Relaxed structures: Sb(0001) on N-ended MoN(11−20) (δ-MoN structure)

The metal film is strained to fit the substrate, and the learned potential PET-MAD placed it. DFT then relaxed the substrate's upper half and the film's two nearest planes, with the rest of the film rigid.

The substrate's slab alone (48 Mo and 48 N atoms), relaxed in r2SCAN+rVV10:
96
Lattice="0 11.2597 0 -9.9133 5.6299 0 0 0 30.767" pbc="T T F"
N -6.488 4.157 5.532
N -1.544 4.157 5.5
N -8.37 6.97 5.5
N -3.426 6.971 5.532
N -6.488 9.786 5.532
N -1.544 9.787 5.5
N -8.37 12.6 5.5
N -3.426 12.601 5.532
Mo -4.841 2.771 5.676
Mo -0.164 5.536 5.665
Mo -5.072 5.586 5.676
Mo -9.75 8.351 5.664
Mo -4.841 8.401 5.676
Mo -5.072 11.216 5.676
Mo -0.164 11.166 5.665
Mo -9.75 13.98 5.664
Mo -7.399 5.643 6.649
Mo -7.399 11.273 6.649
Mo -2.515 2.829 6.65
Mo -2.515 8.459 6.65
N -0.862 1.497 6.86
N -4.073 4.258 6.889
Mo -2.449 5.629 6.88
N -5.841 7.072 6.889
N -0.862 7.127 6.86
Mo -7.465 8.444 6.882
N -9.052 9.941 6.861
N -4.073 9.887 6.889
Mo -2.449 11.259 6.88
N -5.841 12.702 6.889
Mo -7.465 14.074 6.882
N -9.052 15.571 6.861
N -1.652 4.091 8.288
N -6.608 4.269 8.288
Mo -4.957 5.61 8.288
Mo -0.136 5.639 8.288
N -8.261 6.906 8.288
N -3.305 7.084 8.288
Mo -4.957 8.425 8.288
Mo -9.777 8.454 8.288
N -1.652 9.72 8.288
N -6.608 9.899 8.288
Mo -4.957 11.239 8.288
Mo -0.136 11.269 8.288
N -8.261 12.536 8.288
N -3.305 12.714 8.288
Mo -9.777 14.084 8.288
Mo -4.957 14.054 8.288
Mo -2.41 5.639 9.601
Mo -7.503 8.454 9.601
Mo -2.41 11.269 9.601
Mo -7.503 14.084 9.601
N -4.139 4.27 9.745
N -5.774 7.085 9.745
N -4.139 9.9 9.745
N -5.774 12.715 9.745
N -0.763 1.442 9.776
Mo -2.594 2.82 9.762
Mo -7.319 5.634 9.762
N -0.763 7.072 9.776
Mo -2.594 8.449 9.762
N -9.15 9.887 9.777
Mo -7.319 11.264 9.762
N -9.15 15.517 9.777
N -6.638 4.123 11.148
N -3.275 6.938 11.149
N -6.638 9.753 11.148
N -3.275 12.568 11.149
Mo -0.041 2.834 11.2
Mo -4.799 2.881 11.222
Mo -9.87 5.652 11.199
Mo -5.113 5.696 11.221
Mo -4.799 8.511 11.222
Mo -0.041 8.464 11.2
Mo -9.87 11.282 11.199
Mo -5.113 11.325 11.221
N -0.989 4.212 12.44
N -8.921 7.027 12.443
N -0.989 9.842 12.44
N -8.921 12.657 12.443
Mo -2.508 2.806 12.497
N -3.949 4.287 12.51
Mo -7.403 5.622 12.498
Mo -2.44 5.613 12.482
N -5.962 7.102 12.51
Mo -7.472 8.428 12.482
Mo -2.508 8.436 12.497
N -3.949 9.916 12.51
Mo -2.44 11.243 12.482
Mo -7.403 11.252 12.498
N -5.962 12.732 12.51
Mo -7.472 14.058 12.482
N -2.331 1.367 13.701
N -2.331 6.997 13.701
N -7.58 9.813 13.702
N -7.58 15.443 13.702

The strained film alone (42 Sb atoms), relaxed in r2SCAN+rVV10:
42
Lattice="0 11.2597 0 -9.9133 5.6299 0 0 0 30.767" pbc="T T F"
Sb -1.298 4.981 15.82
Sb -5.546 5.785 15.82
Sb -9.795 6.589 15.82
Sb -2.714 9.002 15.82
Sb -6.962 9.806 15.82
Sb -4.13 13.023 15.82
Sb -8.379 13.828 15.82
Sb -3.653 4.184 17.345
Sb -7.902 4.989 17.345
Sb -0.821 7.401 17.345
Sb -5.07 8.206 17.345
Sb -9.318 9.01 17.345
Sb -2.237 11.423 17.345
Sb -6.486 12.227 17.345
Sb -1.749 2.605 19.704
Sb -5.998 3.409 19.704
Sb -3.165 6.626 19.704
Sb -7.414 7.43 19.704
Sb -0.333 9.843 19.704
Sb -4.582 10.647 19.704
Sb -8.83 11.452 19.704
Sb -1.277 5.018 21.214
Sb -5.526 5.822 21.214
Sb -9.774 6.626 21.214
Sb -2.693 9.039 21.214
Sb -6.942 9.843 21.214
Sb -4.109 13.06 21.214
Sb -8.358 13.864 21.214
Sb -3.637 4.213 23.485
Sb -7.886 5.018 23.485
Sb -0.805 7.431 23.485
Sb -5.054 8.235 23.485
Sb -9.302 9.039 23.485
Sb -2.221 11.452 23.485
Sb -6.47 12.256 23.485
Sb -1.749 2.605 24.996
Sb -5.998 3.409 24.996
Sb -3.165 6.626 24.996
Sb -7.414 7.43 24.996
Sb -0.333 9.843 24.996
Sb -4.582 10.647 24.996
Sb -8.83 11.452 24.996
